Relaxed structures from a DFT study of the aqueous oxidation of the Ge-H bond of GeH(GeH3)2-H (a cluster model of germanium) by ClO⁻; 3 further explicit waters, one-step oxidation

They can include metastable forms and fragments. Learned potentials proposed many of the starting structures.

The reactants' complex (1 Cl, 3 Ge, 14 H and 4 O atoms, charge -1, singlet), relaxed in B3LYP-D4 in a continuum of water:
22
pbc="F F F"
Ge 2.131 -1.231 0.785
Ge 0.311 -0.077 1.918
Ge -1.824 -1.206 1.608
H 0.217 1.388 1.435
O -0.091 1.051 -2.053
Cl -0.275 1.826 -3.558
O -0.606 -1.53 -2.456
O -2.095 1.928 -0.526
O 2.093 2.088 -0.929
H 3.477 -0.514 1.026
H 2.253 -2.669 1.335
H 1.888 -1.315 -0.732
H 0.621 -0.028 3.433
H -1.789 -2.586 2.3
H -2.982 -0.391 2.223
H -2.142 -1.431 0.117
H -0.91 -1.856 -1.596
H -0.408 -0.562 -2.296
H -1.338 1.596 -1.09
H -1.762 1.861 0.381
H 1.957 1.967 0.022
H 1.274 1.691 -1.345

The products' complex (1 Cl, 3 Ge, 14 H and 4 O atoms, charge -1, singlet), relaxed in B3LYP-D4 in a continuum of water:
22
pbc="F F F"
Ge -1.009 -3.236 0.883
Ge -0.33 -0.997 1.584
Ge -2.06 0.699 1.26
H 1.043 -0.666 -0.336
O 1.17 -0.518 0.632
Cl 0.847 -0.78 -2.486
O -0.316 2.087 -1.883
O 3.273 1.234 -1.842
O 1.55 2.193 0.232
H 0.202 -4.192 0.864
H -2.067 -3.792 1.859
H -1.623 -3.188 -0.53
H 0.204 -0.981 3.033
H -2.555 0.688 -0.201
H -3.262 0.394 2.179
H -1.53 2.109 1.59
H -0.024 1.174 -2.12
H -1.221 1.972 -1.553
H 2.813 1.673 -1.094
H 2.614 0.57 -2.139
H 1.434 1.254 0.513
H 0.848 2.302 -0.447
